Relaxed structures: WS2 on GeSe

In the stack, the two sheets are strained by up to about 3% to share a cell.

The stack (Ge12S24Se12W12), relaxed in r2SCAN+rVV10:
60
Lattice="9.3423 0 0 0 11.1771 0 0 0 23.0424" pbc="T T F"
Ge 2.632 1.864 7.002
Ge 7.303 1.863 6.995
Ge 2.631 5.592 6.999
Ge 7.303 5.589 7.003
Ge 2.632 9.313 7.002
Ge 7.303 9.316 7.003
Se 4.371 0 7.119
Se 4.372 3.726 7.125
Se 9.045 3.729 7.129
Se 4.373 7.453 7.125
Se 9.039 7.452 7.108
Se 9.045 11.176 7.13
Se 6.726 1.862 9.447
Se 2.041 1.865 9.467
Se 2.049 5.595 9.46
Se 6.711 5.588 9.473
Se 2.045 9.308 9.467
Se 6.712 9.318 9.473
Ge 0.299 0.001 9.597
Ge 4.965 0.008 9.587
Ge 0.298 3.728 9.596
Ge 4.967 3.72 9.591
Ge 0.29 7.45 9.579
Ge 4.969 7.452 9.595
S 0.306 2.027 12.91
S 3.428 2.029 12.91
S 6.534 2.031 12.921
S 1.865 4.817 12.916
S 4.981 4.826 12.914
S 8.095 4.823 12.909
S 0.313 7.619 12.92
S 3.418 7.618 12.909
S 6.537 7.615 12.909
S 1.864 10.417 12.914
S 4.981 10.408 12.916
S 8.095 10.413 12.91
W 0.308 0.177 14.479
W 3.425 0.178 14.477
W 6.538 0.175 14.478
W 1.867 2.967 14.476
W 4.98 2.973 14.481
W 8.095 2.972 14.477
W 0.31 5.763 14.478
W 3.422 5.766 14.477
W 6.539 5.765 14.477
W 1.868 8.562 14.48
W 4.98 8.555 14.476
W 8.094 8.56 14.476
S 0.31 2.029 16.041
S 3.424 2.028 16.042
S 6.539 2.029 16.043
S 1.867 4.821 16.041
S 4.981 4.826 16.041
S 8.096 4.823 16.041
S 0.31 7.618 16.041
S 3.424 7.617 16.041
S 6.539 7.617 16.04
S 1.868 10.414 16.042
S 4.981 10.41 16.04
S 8.095 10.411 16.042
